Relaxed surfaces of Co2O3 (Fddd)

Miller indices refer to the conventional cell with roughly a = 7.7 Å, b = 5.4 Å, c = 16.3 Å. A slab's termination, or an adsorbate's site, needn't be the most stable one. Unless it was free, the lattice is the bulk crystal's, which may come from another functional.

A (100) slab (32 Co and 48 O atoms), relaxed in r2SCAN+U:
80
Lattice="2.8145 8.3065 0 -11.2578 0 0 0 0 20.0951" pbc="T T F"
O -7.586 4.987 6.91
O -1.958 4.99 6.921
O -7.895 7.47 6.93
O -2.269 7.471 6.911
Co -6.303 0.666 7.13
Co -0.675 0.668 7.131
Co -6.367 3.484 7.128
Co -0.74 3.487 7.132
O -5.071 4.952 7.142
O 0.556 4.956 7.146
O -4.782 7.504 7.142
O 0.847 7.504 7.147
O -7.56 2.083 7.187
O -5.11 2.067 7.188
O -1.932 2.085 7.191
O 0.516 2.07 7.19
Co -9.087 6.126 7.175
Co -3.459 6.128 7.168
Co -6.394 6.328 7.164
Co -0.768 6.334 7.173
O -6.449 0.781 8.943
O -0.822 0.783 8.946
O -6.224 3.372 8.942
O -0.594 3.372 8.946
Co -4.938 2.011 9.048
Co -7.735 2.142 9.048
Co -4.927 4.831 9.042
Co 0.703 4.831 9.046
O -6.163 6.234 9.014
O -3.695 6.225 9.016
O -0.534 6.235 9.021
O 1.933 6.226 9.023
Co -4.932 7.629 9.042
Co 0.697 7.63 9.047
Co -10.567 2.012 9.051
Co -2.107 2.143 9.05
O -9.033 0.796 9.181
O -3.405 0.796 9.181
O -9.268 3.358 9.183
O -3.641 3.358 9.181
O -4.812 4.949 10.916
O 0.818 4.949 10.92
O -5.048 7.51 10.916
O 0.58 7.511 10.921
Co -6.346 6.164 11.048
Co -3.514 6.295 11.05
Co -9.148 0.677 11.055
Co -3.521 0.677 11.055
O -10.385 2.08 11.082
O -7.917 2.072 11.082
O -4.758 2.081 11.081
O -2.29 2.072 11.081
Co -9.154 3.475 11.056
Co -3.527 3.476 11.055
Co -0.717 6.164 11.052
Co 2.115 6.295 11.053
O -7.857 4.935 11.155
O -2.229 4.934 11.155
O -7.631 7.525 11.156
O -2.002 7.524 11.156
Co -7.683 1.974 12.931
Co -2.054 1.972 12.928
Co -4.991 2.176 12.929
Co 0.639 2.177 12.93
O -8.967 6.236 12.912
O -6.518 6.221 12.909
O -3.34 6.235 12.91
O -0.891 6.22 12.911
O -9.296 0.801 12.955
O -3.667 0.799 12.955
O -3.378 3.349 12.955
O -9.006 3.351 12.956
Co -7.709 4.819 12.969
Co -2.083 4.818 12.969
Co -7.775 7.638 12.97
Co -2.147 7.637 12.97
O -6.183 0.833 13.18
O -0.552 0.834 13.185
O -6.49 3.315 13.185
O -0.863 3.315 13.182

A (100) slab (32 Co and 48 O atoms, net moment 60 μB), relaxed in r2SCAN+U:
80
Lattice="2.8145 8.3065 0 -11.2578 0 0 0 0 20.0951" pbc="T T F"
O -1.853 4.983 6.491
O -7.447 5.042 6.572
O -2.269 7.399 6.618
O -7.993 7.458 6.594
Co -0.715 6.382 6.88
Co -6.162 0.626 7.045
Co -0.682 0.649 7.034
Co -6.434 3.496 7.031
Co -0.896 3.462 7
O 0.506 2.029 7.083
O -7.598 2.113 7.134
O -4.914 4.879 7.129
O 0.621 4.997 7.054
Co -9.053 6.023 7.081
Co -3.407 5.975 7.123
Co -6.366 6.48 7.081
O -4.842 7.562 7.109
O 0.69 7.607 7.108
O -5.012 2.011 7.186
O -2.093 2.105 7.201
O -6.463 0.788 9.005
O -0.856 0.797 9
Co 0.679 2.014 9.032
Co -7.742 2.143 9.045
O -6.205 3.368 9.001
O -0.593 3.383 8.954
Co 0.692 4.845 9.001
O 1.933 6.271 9.039
Co 0.654 7.636 9.03
Co -4.937 2.008 9.1
Co -2.121 2.147 9.092
O -9.264 3.371 9.136
Co -4.909 4.823 9.063
O -6.171 6.21 9.065
O -0.563 6.213 9.079
O -3.674 6.256 9.092
Co -4.936 7.639 9.052
O -9.046 0.776 9.17
O -3.429 0.792 9.233
O -3.636 3.371 9.238
O -4.833 4.944 10.935
O 0.8 4.933 10.859
O -5.043 7.532 10.925
O 0.587 7.516 10.9
Co -9.164 0.694 11.042
O -10.41 2.064 10.964
O -7.917 2.11 11.006
Co -9.19 3.481 11.018
Co -6.359 6.174 11.048
Co -0.711 6.153 11.019
Co 2.098 6.297 11.001
Co -3.497 0.666 11.091
O -4.767 2.051 11.086
O -2.269 2.107 11.065
Co -3.536 3.487 11.099
O -2.251 4.938 11.121
O -7.882 4.952 11.073
Co -3.517 6.3 11.062
O -7.632 7.536 11.115
O -1.979 7.518 11.13
O -9.153 3.445 12.936
O -9.109 6.25 12.896
O -3.508 0.725 13.031
O -9.231 0.843 12.983
Co -2.003 1.824 13.028
Co -7.645 1.864 12.969
O -3.441 3.416 13.049
Co -7.703 4.794 13.039
O -6.517 6.185 12.972
O -0.8 6.158 12.955
O -3.396 6.275 12.969
Co -4.958 2.32 13.064
Co -1.949 4.784 13.079
Co -7.929 7.617 13.076
Co -2.212 7.642 13.096
Co 0.695 2.229 13.18
O -6.058 0.885 13.536
O -0.849 3.245 13.487
O -6.599 3.299 13.502
O -0.429 0.828 13.606

A (100) slab with H2O added as an adsorbate (32 Co, 2 H and 49 O atoms, net moment 32 μB), relaxed in r2SCAN+U with the first 20 atoms held:
83
Lattice="2.8145 8.3065 0 -11.2578 0 0 0 0 20.0951" pbc="T T F"
O -7.543 4.985 5.394
O -1.909 4.989 5.369
O -7.95 7.471 5.368
O -2.317 7.475 5.391
Co -6.307 0.645 5.774
Co -0.675 0.644 5.769
Co -6.367 3.509 5.775
Co -0.739 3.51 5.77
Co -9.072 6.06 5.806
Co -3.442 6.061 5.812
Co -6.417 6.4 5.813
Co -0.787 6.401 5.807
O -7.562 2.072 5.877
O -5.112 2.082 5.877
O -1.933 2.072 5.875
O 0.517 2.082 5.875
O -5.048 4.967 5.897
O 0.578 4.966 5.898
O -4.81 7.492 5.897
O 0.821 7.494 5.897
O -6.466 0.786 7.759
O -0.841 0.782 7.757
Co -10.576 2.008 7.795
Co -4.949 2.011 7.793
Co -7.727 2.147 7.792
Co -2.104 2.14 7.795
O -6.209 3.372 7.758
O -0.582 3.369 7.763
Co -4.929 4.836 7.824
Co 0.702 4.84 7.828
Co -4.925 7.619 7.822
Co 0.694 7.623 7.827
O -9.029 0.78 7.902
O -3.415 0.78 7.905
O -9.269 3.371 7.905
O -3.638 3.372 7.912
O -6.167 6.214 7.877
O -3.681 6.237 7.888
O -0.543 6.208 7.891
O 1.937 6.252 7.884
O -10.382 2.057 9.721
O -7.904 2.1 9.716
O -4.782 2.069 9.717
O -2.304 2.079 9.717
O -4.818 4.928 9.696
O 0.821 4.943 9.702
O -5.031 7.513 9.692
O 0.571 7.531 9.707
Co -9.139 0.689 9.775
Co -3.556 0.681 9.776
Co -9.149 3.473 9.776
Co -3.539 3.458 9.791
O -7.873 4.946 9.841
Co -6.351 6.159 9.804
Co -0.719 6.166 9.815
Co -3.521 6.294 9.809
Co 2.128 6.307 9.815
O -2 7.502 9.832
O -7.603 7.529 9.854
O -2.234 4.916 9.966
O -9.231 0.816 11.697
O -3.711 0.803 11.714
Co -1.988 1.807 11.729
O -9.02 3.352 11.709
O -3.422 3.381 11.699
O -8.953 6.241 11.74
O -6.493 6.22 11.72
O -3.389 6.231 11.721
O -0.913 6.195 11.722
Co -7.655 1.931 11.789
Co 0.651 2.234 11.796
Co -5.009 2.278 11.839
Co -7.709 4.811 11.833
Co -2.142 4.833 11.83
Co -2.191 7.675 11.816
Co -7.72 7.651 11.853
O -0.868 3.336 12.142
O -6.152 0.856 12.241
O -6.536 3.34 12.22
O -0.41 0.799 12.278
H -1.29 4.047 13.672
O -1.911 4.805 13.832
H -1.326 5.559 13.99

A (100) slab with H2O added as an adsorbate (32 Co, 2 H and 49 O atoms, net moment 32 μB), relaxed in r2SCAN+U with the first 20 atoms held:
83
Lattice="2.8145 8.3065 0 -11.2578 0 0 0 0 20.0951" pbc="T T F"
O -7.543 4.985 5.394
O -1.909 4.989 5.369
O -7.95 7.471 5.368
O -2.317 7.475 5.391
Co -6.307 0.645 5.774
Co -0.675 0.644 5.769
Co -6.367 3.509 5.775
Co -0.739 3.51 5.77
Co -9.072 6.06 5.806
Co -3.442 6.061 5.812
Co -6.417 6.4 5.813
Co -0.787 6.401 5.807
O -7.562 2.072 5.877
O -5.112 2.082 5.877
O -1.933 2.072 5.875
O 0.517 2.082 5.875
O -5.048 4.967 5.897
O 0.578 4.966 5.898
O -4.81 7.492 5.897
O 0.821 7.494 5.897
O -6.465 0.783 7.761
O -0.837 0.784 7.756
Co -10.575 2.009 7.795
Co -4.947 2.009 7.793
Co -7.728 2.145 7.804
Co -2.098 2.145 7.79
O -6.207 3.37 7.761
O -0.58 3.369 7.756
Co -4.929 4.839 7.825
Co 0.701 4.837 7.823
Co -4.931 7.622 7.826
Co 0.699 7.62 7.821
O -9.031 0.785 7.905
O -3.406 0.782 7.898
O -9.268 3.369 7.91
O -3.641 3.371 7.904
O -6.171 6.214 7.881
O -3.691 6.247 7.882
O -0.54 6.213 7.876
O 1.938 6.245 7.878
O -10.394 2.062 9.719
O -7.91 2.089 9.735
O -4.763 2.059 9.717
O -2.285 2.091 9.716
O -4.814 4.937 9.698
O 0.814 4.934 9.693
O -5.05 7.523 9.698
O 0.58 7.522 9.693
Co -9.155 0.688 9.777
Co -3.525 0.683 9.77
Co -9.152 3.463 9.784
Co -3.526 3.466 9.776
O -7.876 4.936 9.841
O -2.247 4.937 9.84
Co -6.358 6.162 9.808
Co -0.724 6.158 9.802
Co -3.509 6.298 9.809
Co 2.12 6.296 9.803
O -7.622 7.52 9.84
O -1.986 7.52 9.846
O -9.307 0.808 11.683
O -3.641 0.808 11.689
O -3.406 3.337 11.706
O -9.067 3.356 11.713
O -8.984 6.224 11.722
O -6.531 6.239 11.727
O -3.34 6.224 11.732
O -0.883 6.227 11.719
Co -2.044 1.905 11.784
Co -5.032 2.24 11.782
Co 0.603 2.236 11.806
Co -7.727 4.801 11.824
Co -2.085 4.795 11.822
Co -7.794 7.661 11.827
Co -2.132 7.652 11.832
Co -7.73 1.917 11.911
O -0.523 0.828 12.237
O -6.548 3.331 12.219
O -0.914 3.316 12.207
O -6.107 0.794 12.278
H -7.185 0.872 13.968
O -7.908 1.506 14.117
H -7.474 2.264 14.525

A (100) slab with H2O added as an adsorbate (32 Co, 2 H and 49 O atoms, net moment 34 μB), relaxed in r2SCAN+U with the first 20 atoms held:
83
Lattice="2.8145 8.3065 0 -11.2578 0 0 0 0 20.0951" pbc="T T F"
O -7.543 4.985 5.394
O -1.909 4.989 5.369
O -7.95 7.471 5.368
O -2.317 7.475 5.391
Co -6.307 0.645 5.774
Co -0.675 0.644 5.769
Co -6.367 3.509 5.775
Co -0.739 3.51 5.77
Co -9.072 6.06 5.806
Co -3.442 6.061 5.812
Co -6.417 6.4 5.813
Co -0.787 6.401 5.807
O -7.562 2.072 5.877
O -5.112 2.082 5.877
O -1.933 2.072 5.875
O 0.517 2.082 5.875
O -5.048 4.967 5.897
O 0.578 4.966 5.898
O -4.81 7.492 5.897
O 0.821 7.494 5.897
O -6.461 0.786 7.762
O -0.841 0.783 7.758
Co -4.94 2.021 7.796
Co 0.679 2.008 7.798
Co -7.726 2.147 7.793
Co -2.1 2.148 7.799
O -6.206 3.375 7.756
O -0.584 3.367 7.764
Co -4.923 4.84 7.822
Co 0.693 4.842 7.835
Co -4.928 7.62 7.81
Co 0.691 7.623 7.828
O -9.034 0.787 7.894
O -3.41 0.79 7.908
O -9.275 3.371 7.915
O -3.63 3.38 7.904
O -6.168 6.214 7.866
O -3.681 6.242 7.874
O -0.55 6.211 7.881
O 1.928 6.25 7.889
O -10.386 2.053 9.745
O -7.905 2.101 9.711
O -4.772 2.073 9.71
O -2.297 2.086 9.73
O -4.818 4.949 9.693
O 0.798 4.95 9.715
O -5.052 7.529 9.666
O 0.565 7.535 9.7
Co -9.134 0.681 9.767
Co -3.544 0.694 9.78
Co -9.156 3.472 9.784
Co -3.526 3.481 9.796
O -7.883 4.941 9.836
Co -6.354 6.159 9.79
Co -0.754 6.178 9.819
Co -3.534 6.32 9.824
Co 2.119 6.306 9.823
O -7.608 7.526 9.845
O -2.011 7.545 9.837
O -2.264 4.966 9.994
O -9.169 0.776 11.684
O -3.704 0.801 11.705
O -8.996 3.324 11.721
O -3.483 3.376 11.685
O -8.934 6.229 11.744
O -6.478 6.204 11.706
O -0.96 6.332 11.707
O -3.502 6.451 11.706
Co -1.981 1.828 11.763
Co -7.62 1.937 11.778
Co -10.513 2.163 11.827
Co -4.976 2.26 11.843
Co -7.692 4.802 11.829
Co -7.69 7.63 11.85
Co -2.207 7.709 11.821
Co -2.255 4.924 12.066
O -0.372 0.788 12.241
O -6.504 3.336 12.199
O -6.149 0.874 12.254
O -0.704 3.368 12.275
H -0.677 3.524 13.235
O -2.283 4.715 13.885
H -3.064 5.096 14.301

A (100) slab with H2O added as an adsorbate (32 Co, 2 H and 49 O atoms, net moment 30 μB), relaxed in r2SCAN+U with the first 20 atoms held:
83
Lattice="2.8145 8.3065 0 -11.2578 0 0 0 0 20.0951" pbc="T T F"
O -7.543 4.985 5.394
O -1.909 4.989 5.369
O -7.95 7.471 5.368
O -2.317 7.475 5.391
Co -6.307 0.645 5.774
Co -0.675 0.644 5.769
Co -6.367 3.509 5.775
Co -0.739 3.51 5.77
Co -9.072 6.06 5.806
Co -3.442 6.061 5.812
Co -6.417 6.4 5.813
Co -0.787 6.401 5.807
O -7.562 2.072 5.877
O -5.112 2.082 5.877
O -1.933 2.072 5.875
O 0.517 2.082 5.875
O -5.048 4.967 5.897
O 0.578 4.966 5.898
O -4.81 7.492 5.897
O 0.821 7.494 5.897
O -6.465 0.785 7.76
O -0.84 0.784 7.755
Co -4.946 2.012 7.795
Co 0.681 2.008 7.79
Co -7.728 2.145 7.793
Co -2.099 2.147 7.792
O -6.207 3.372 7.76
O -0.581 3.37 7.758
Co -4.927 4.839 7.828
Co 0.697 4.84 7.825
Co -4.926 7.619 7.823
Co 0.694 7.622 7.823
O -9.033 0.781 7.899
O -3.409 0.785 7.905
O -9.27 3.371 7.904
O -3.634 3.378 7.913
O -6.168 6.213 7.88
O -3.683 6.241 7.887
O -0.547 6.211 7.879
O 1.934 6.249 7.88
O -10.393 2.057 9.716
O -7.914 2.093 9.719
O -4.769 2.064 9.72
O -2.289 2.091 9.721
O -4.816 4.937 9.704
O 0.813 4.94 9.699
O -5.049 7.523 9.693
O 0.577 7.529 9.696
Co -9.152 0.683 9.77
Co -3.53 0.687 9.776
Co -9.158 3.468 9.775
Co -3.53 3.466 9.791
O -7.879 4.938 9.837
Co -6.359 6.161 9.805
Co -0.725 6.167 9.815
Co -3.519 6.305 9.827
Co 2.118 6.299 9.805
O -7.619 7.524 9.839
O -1.995 7.526 9.843
O -2.239 4.932 9.977
O -9.277 0.811 11.7
O -3.656 0.819 11.707
O -9.039 3.334 11.711
O -3.416 3.342 11.707
O -8.978 6.224 11.729
O -6.533 6.236 11.726
O -3.403 6.269 11.732
O -0.94 6.253 11.723
Co -7.67 1.916 11.783
Co -2.043 1.923 11.762
Co -5.008 2.244 11.811
Co 0.62 2.222 11.778
Co -7.72 4.796 11.821
Co -2.158 4.86 11.837
Co -7.785 7.66 11.825
Co -2.181 7.665 11.812
O -0.884 3.315 12.131
O -6.145 0.846 12.232
O -0.516 0.837 12.232
O -6.534 3.319 12.195
H -1.342 4.09 13.768
O -1.981 4.834 13.827
H -1.431 5.603 14.025

A (100) slab with H2O added as an adsorbate (32 Co, 2 H and 49 O atoms, net moment 32 μB), relaxed in r2SCAN+U with the first 20 atoms held:
83
Lattice="2.8145 8.3065 0 -11.2578 0 0 0 0 20.0951" pbc="T T F"
O -7.543 4.985 5.394
O -1.909 4.989 5.369
O -7.95 7.471 5.368
O -2.317 7.475 5.391
Co -6.307 0.645 5.774
Co -0.675 0.644 5.769
Co -6.367 3.509 5.775
Co -0.739 3.51 5.77
Co -9.072 6.06 5.806
Co -3.442 6.061 5.812
Co -6.417 6.4 5.813
Co -0.787 6.401 5.807
O -7.562 2.072 5.877
O -5.112 2.082 5.877
O -1.933 2.072 5.875
O 0.517 2.082 5.875
O -5.048 4.967 5.897
O 0.578 4.966 5.898
O -4.81 7.492 5.897
O 0.821 7.494 5.897
O -6.465 0.785 7.759
O -0.84 0.782 7.757
Co -10.575 2.009 7.793
Co -4.949 2.011 7.794
Co -7.727 2.146 7.792
Co -2.104 2.141 7.795
O -6.209 3.372 7.758
O -0.582 3.369 7.762
Co -4.929 4.836 7.825
Co 0.701 4.841 7.827
Co -4.925 7.619 7.823
Co 0.693 7.623 7.826
O -9.029 0.78 7.903
O -3.414 0.781 7.906
O -9.268 3.371 7.904
O -3.637 3.373 7.912
O -6.167 6.213 7.878
O -3.681 6.237 7.89
O -0.544 6.209 7.889
O 1.937 6.252 7.883
O -10.383 2.058 9.719
O -7.906 2.099 9.718
O -4.778 2.069 9.719
O -2.301 2.081 9.72
O -4.818 4.929 9.698
O 0.821 4.943 9.7
O -5.034 7.514 9.693
O 0.572 7.53 9.704
Co -9.142 0.688 9.775
Co -3.551 0.682 9.778
Co -9.15 3.473 9.775
Co -3.536 3.459 9.791
O -7.874 4.946 9.842
Co -6.353 6.16 9.805
Co -0.719 6.166 9.814
Co -3.521 6.295 9.811
Co 2.126 6.307 9.812
O -1.999 7.503 9.835
O -7.606 7.528 9.851
O -2.233 4.919 9.968
O -9.245 0.816 11.698
O -3.705 0.807 11.713
Co -2.005 1.83 11.746
O -9.029 3.353 11.708
O -3.421 3.382 11.701
O -8.961 6.243 11.737
O -6.503 6.225 11.722
O -3.394 6.231 11.723
O -0.907 6.193 11.718
Co -7.665 1.928 11.792
Co 0.639 2.24 11.788
Co -5.02 2.288 11.823
Co -7.718 4.813 11.833
Co -2.142 4.843 11.834
Co -7.735 7.657 11.848
Co -2.191 7.679 11.818
O -0.875 3.348 12.145
O -6.153 0.858 12.236
O -6.552 3.343 12.228
O -0.431 0.808 12.268
H -1.309 4.077 13.716
O -1.949 4.82 13.84
H -1.396 5.586 14.046

A (100) slab with H2O added as an adsorbate (32 Co, 2 H and 49 O atoms, net moment 32 μB), relaxed in r2SCAN+U with the first 20 atoms held:
83
Lattice="2.8145 8.3065 0 -11.2578 0 0 0 0 20.0951" pbc="T T F"
O -7.543 4.985 5.394
O -1.909 4.989 5.369
O -7.95 7.471 5.368
O -2.317 7.475 5.391
Co -6.307 0.645 5.774
Co -0.675 0.644 5.769
Co -6.367 3.509 5.775
Co -0.739 3.51 5.77
Co -9.072 6.06 5.806
Co -3.442 6.061 5.812
Co -6.417 6.4 5.813
Co -0.787 6.401 5.807
O -7.562 2.072 5.877
O -5.112 2.082 5.877
O -1.933 2.072 5.875
O 0.517 2.082 5.875
O -5.048 4.967 5.897
O 0.578 4.966 5.898
O -4.81 7.492 5.897
O 0.821 7.494 5.897
O -6.466 0.786 7.756
O -0.839 0.781 7.758
Co -4.946 2.014 7.792
Co 0.681 2.008 7.793
Co -7.726 2.148 7.789
Co -2.102 2.142 7.796
O -6.208 3.374 7.756
O -0.582 3.368 7.763
Co -4.927 4.838 7.82
Co 0.697 4.841 7.833
Co -4.925 7.62 7.814
Co 0.69 7.622 7.831
O -9.032 0.784 7.897
O -3.412 0.784 7.905
O -9.27 3.373 7.908
O -3.634 3.375 7.902
O -6.168 6.214 7.872
O -3.681 6.239 7.881
O -0.547 6.208 7.89
O 1.933 6.251 7.888
O -10.377 2.057 9.736
O -7.897 2.101 9.712
O -4.78 2.073 9.713
O -2.295 2.085 9.722
O -4.819 4.937 9.692
O 0.817 4.94 9.71
O -5.041 7.522 9.678
O 0.566 7.53 9.711
Co -9.13 0.686 9.769
Co -3.554 0.688 9.776
Co -9.144 3.476 9.776
Co -3.536 3.465 9.784
O -7.873 4.946 9.841
Co -6.35 6.161 9.795
Co -0.74 6.166 9.825
Co -3.529 6.307 9.812
Co 2.123 6.308 9.818
O -2.012 7.52 9.827
O -7.602 7.531 9.851
O -2.247 4.933 10.001
O -9.182 0.793 11.684
O -3.724 0.812 11.714
Co -1.994 1.796 11.735
O -8.995 3.341 11.715
O -3.443 3.383 11.674
O -8.936 6.235 11.745
O -6.475 6.221 11.713
O -1 6.235 11.731
O -3.457 6.307 11.722
Co -7.626 1.939 11.78
Co 0.71 2.209 11.779
Co -4.99 2.279 11.846
Co -7.689 4.814 11.829
Co -7.697 7.643 11.848
Co -2.213 7.698 11.817
Co -2.246 4.894 11.904
O -0.378 0.806 12.237
O -6.509 3.347 12.21
O -0.818 3.421 12.22
O -6.143 0.883 12.26
H -0.769 3.6 13.172
O -2.327 4.882 13.677
H -3.066 5.448 13.932

A (100) slab with NH3 added as an adsorbate (32 Co, 3 H, 1 N and 48 O atoms, net moment 32 μB), relaxed in r2SCAN+U with the first 20 atoms held:
84
Lattice="2.8145 8.3065 0 -11.2578 0 0 0 0 20.0951" pbc="T T F"
O -7.543 4.985 5.394
O -1.909 4.989 5.369
O -7.95 7.471 5.368
O -2.317 7.475 5.391
Co -6.307 0.645 5.774
Co -0.675 0.644 5.769
Co -6.367 3.509 5.775
Co -0.739 3.51 5.77
Co -9.072 6.06 5.806
Co -3.442 6.061 5.812
Co -6.417 6.4 5.813
Co -0.787 6.401 5.807
O -7.562 2.072 5.877
O -5.112 2.082 5.877
O -1.933 2.072 5.875
O 0.517 2.082 5.875
O -5.048 4.967 5.897
O 0.578 4.966 5.898
O -4.81 7.492 5.897
O 0.821 7.494 5.897
O -6.465 0.784 7.762
O -0.836 0.785 7.757
Co -10.575 2.009 7.795
Co -4.946 2.009 7.79
Co -7.728 2.147 7.81
Co -2.098 2.146 7.79
O -6.207 3.37 7.762
O -0.579 3.369 7.756
Co -4.93 4.84 7.825
Co 0.7 4.837 7.824
Co -4.932 7.623 7.827
Co 0.699 7.62 7.822
O -9.03 0.786 7.913
O -3.403 0.783 7.898
O -9.267 3.368 7.914
O -3.639 3.372 7.901
O -6.171 6.215 7.882
O -3.691 6.248 7.881
O -0.541 6.213 7.877
O 1.938 6.244 7.879
O -10.396 2.06 9.722
O -7.913 2.09 9.748
O -4.76 2.058 9.713
O -2.282 2.097 9.718
O -4.816 4.938 9.699
O 0.811 4.934 9.694
O -5.052 7.524 9.701
O 0.581 7.522 9.694
Co -9.153 0.689 9.785
Co -3.518 0.686 9.77
Co -9.152 3.463 9.79
Co -3.525 3.471 9.773
O -7.88 4.935 9.843
O -2.249 4.941 9.844
Co -6.36 6.162 9.809
Co -0.726 6.159 9.804
Co -3.511 6.302 9.81
Co 2.116 6.294 9.803
O -7.626 7.519 9.837
O -1.985 7.524 9.846
O -9.324 0.804 11.698
O -3.639 0.816 11.69
O -3.42 3.347 11.701
O -9.085 3.368 11.716
O -8.994 6.223 11.72
O -6.544 6.242 11.737
O -3.347 6.232 11.732
O -0.888 6.227 11.727
Co -2.062 1.917 11.798
Co -5.045 2.244 11.751
Co 0.574 2.26 11.77
Co -7.733 4.796 11.824
Co -2.099 4.806 11.833
Co -7.815 7.664 11.815
Co -2.129 7.658 11.825
Co -7.755 1.909 11.98
O -6.09 0.8 12.24
O -0.539 0.839 12.222
O -6.553 3.333 12.234
O -0.94 3.328 12.248
N -7.943 1.555 14.114
H -7.878 0.55 14.234
H -7.125 1.972 14.541
H -8.766 1.888 14.602

A (100) slab with NH3 added as an adsorbate (32 Co, 3 H, 1 N and 48 O atoms, net moment 32 μB), relaxed in r2SCAN+U with the first 20 atoms held:
84
Lattice="2.8145 8.3065 0 -11.2578 0 0 0 0 20.0951" pbc="T T F"
O -7.543 4.985 5.394
O -1.909 4.989 5.369
O -7.95 7.471 5.368
O -2.317 7.475 5.391
Co -6.307 0.645 5.774
Co -0.675 0.644 5.769
Co -6.367 3.509 5.775
Co -0.739 3.51 5.77
Co -9.072 6.06 5.806
Co -3.442 6.061 5.812
Co -6.417 6.4 5.813
Co -0.787 6.401 5.807
O -7.562 2.072 5.877
O -5.112 2.082 5.877
O -1.933 2.072 5.875
O 0.517 2.082 5.875
O -5.048 4.967 5.897
O 0.578 4.966 5.898
O -4.81 7.492 5.897
O 0.821 7.494 5.897
O -6.465 0.785 7.766
O -0.835 0.779 7.752
Co -4.941 2.009 7.797
Co 0.68 2.006 7.787
Co -7.727 2.146 7.794
Co -2.098 2.138 7.792
O -6.204 3.37 7.762
O -0.58 3.368 7.752
Co -4.92 4.837 7.832
Co 0.695 4.841 7.812
Co -4.928 7.618 7.833
Co 0.697 7.622 7.818
O -9.034 0.78 7.908
O -3.41 0.778 7.907
O -9.271 3.369 7.897
O -3.631 3.37 7.905
O -6.164 6.207 7.89
O -0.548 6.221 7.873
O 1.937 6.245 7.87
O -3.684 6.251 7.89
O -10.408 2.053 9.71
O -7.928 2.096 9.736
O -4.745 2.066 9.722
O -2.262 2.08 9.714
O -4.799 4.928 9.712
O 0.81 4.938 9.675
O -5.049 7.52 9.712
O 0.589 7.522 9.688
Co -9.161 0.678 9.776
Co -3.506 0.683 9.791
Co -9.175 3.468 9.768
Co -3.486 3.466 9.775
O -2.22 4.942 9.824
Co -6.355 6.152 9.819
Co -0.704 6.157 9.804
Co -3.491 6.296 9.831
Co 2.117 6.299 9.793
O -7.617 7.513 9.842
O -7.887 4.928 9.853
O -1.989 7.526 9.99
O -9.314 0.814 11.715
O -3.59 0.765 11.691
Co -5.061 2.382 11.702
O -3.321 3.343 11.716
O -9.129 3.366 11.683
O -9.019 6.242 11.713
O -6.556 6.227 11.75
O -3.24 6.212 11.736
O -0.765 6.156 11.701
Co -7.76 1.948 11.778
Co 0.575 2.22 11.777
Co -7.797 4.822 11.849
Co -2.013 4.763 11.809
Co -7.805 7.65 11.827
Co -2.06 1.876 11.855
Co -1.98 7.565 11.916
O -6.226 0.745 12.206
O -0.539 0.81 12.216
O -6.674 3.356 12.249
O -0.903 3.275 12.264
H -6.214 0.651 13.17
N -1.939 7.428 13.732
H -1.059 7.026 14.042
H -2.701 6.863 14.099

A (100) slab with NH3 added as an adsorbate (32 Co, 3 H, 1 N and 48 O atoms, net moment 32 μB), relaxed in r2SCAN+U with the first 20 atoms held:
84
Lattice="2.8145 8.3065 0 -11.2578 0 0 0 0 20.0951" pbc="T T F"
O -7.543 4.985 5.394
O -1.909 4.989 5.369
O -7.95 7.471 5.368
O -2.317 7.475 5.391
Co -6.307 0.645 5.774
Co -0.675 0.644 5.769
Co -6.367 3.509 5.775
Co -0.739 3.51 5.77
Co -9.072 6.06 5.806
Co -3.442 6.061 5.812
Co -6.417 6.4 5.813
Co -0.787 6.401 5.807
O -7.562 2.072 5.877
O -5.112 2.082 5.877
O -1.933 2.072 5.875
O 0.517 2.082 5.875
O -5.048 4.967 5.897
O 0.578 4.966 5.898
O -4.81 7.492 5.897
O 0.821 7.494 5.897
O -6.465 0.785 7.766
O -0.835 0.781 7.754
Co -4.943 2.009 7.802
Co 0.68 2.006 7.788
Co -7.727 2.146 7.793
Co -2.098 2.14 7.793
O -6.205 3.371 7.762
O -0.58 3.368 7.753
Co -4.921 4.837 7.83
Co 0.696 4.841 7.813
Co -4.928 7.619 7.832
Co 0.698 7.623 7.821
O -9.034 0.78 7.906
O -3.41 0.778 7.912
O -9.272 3.37 7.898
O -3.634 3.368 7.91
O -6.165 6.208 7.888
O -0.546 6.222 7.876
O 1.938 6.247 7.872
O -3.684 6.251 7.888
O -10.404 2.052 9.713
O -7.927 2.096 9.733
O -4.751 2.065 9.73
O -2.267 2.081 9.72
O -4.799 4.93 9.708
O 0.812 4.939 9.678
O -5.048 7.519 9.709
O 0.59 7.523 9.693
Co -9.159 0.677 9.774
Co -3.513 0.682 9.794
Co -9.174 3.468 9.769
Co -3.497 3.465 9.78
O -2.22 4.94 9.821
Co -6.354 6.151 9.817
Co -0.703 6.155 9.806
Co -3.492 6.293 9.825
Co 2.12 6.298 9.797
O -7.615 7.514 9.846
O -7.886 4.929 9.851
O -1.989 7.524 9.98
O -9.302 0.812 11.71
O -3.598 0.762 11.704
O -3.322 3.338 11.716
O -9.117 3.365 11.689
O -9.011 6.239 11.717
O -6.548 6.226 11.746
O -3.242 6.205 11.734
O -0.769 6.151 11.707
Co -2.04 1.857 11.813
Co -7.755 1.952 11.769
Co 0.593 2.217 11.79
Co -5.038 2.338 11.757
Co -7.785 4.818 11.847
Co -2.015 4.753 11.807
Co -7.796 7.647 11.833
Co -1.989 7.551 11.908
O -6.245 0.736 12.205
O -0.517 0.805 12.248
O -6.654 3.349 12.219
O -0.9 3.265 12.232
H -6.23 0.592 13.166
N -1.983 7.452 13.746
H -2.704 6.805 14.06
H -1.089 7.096 14.074
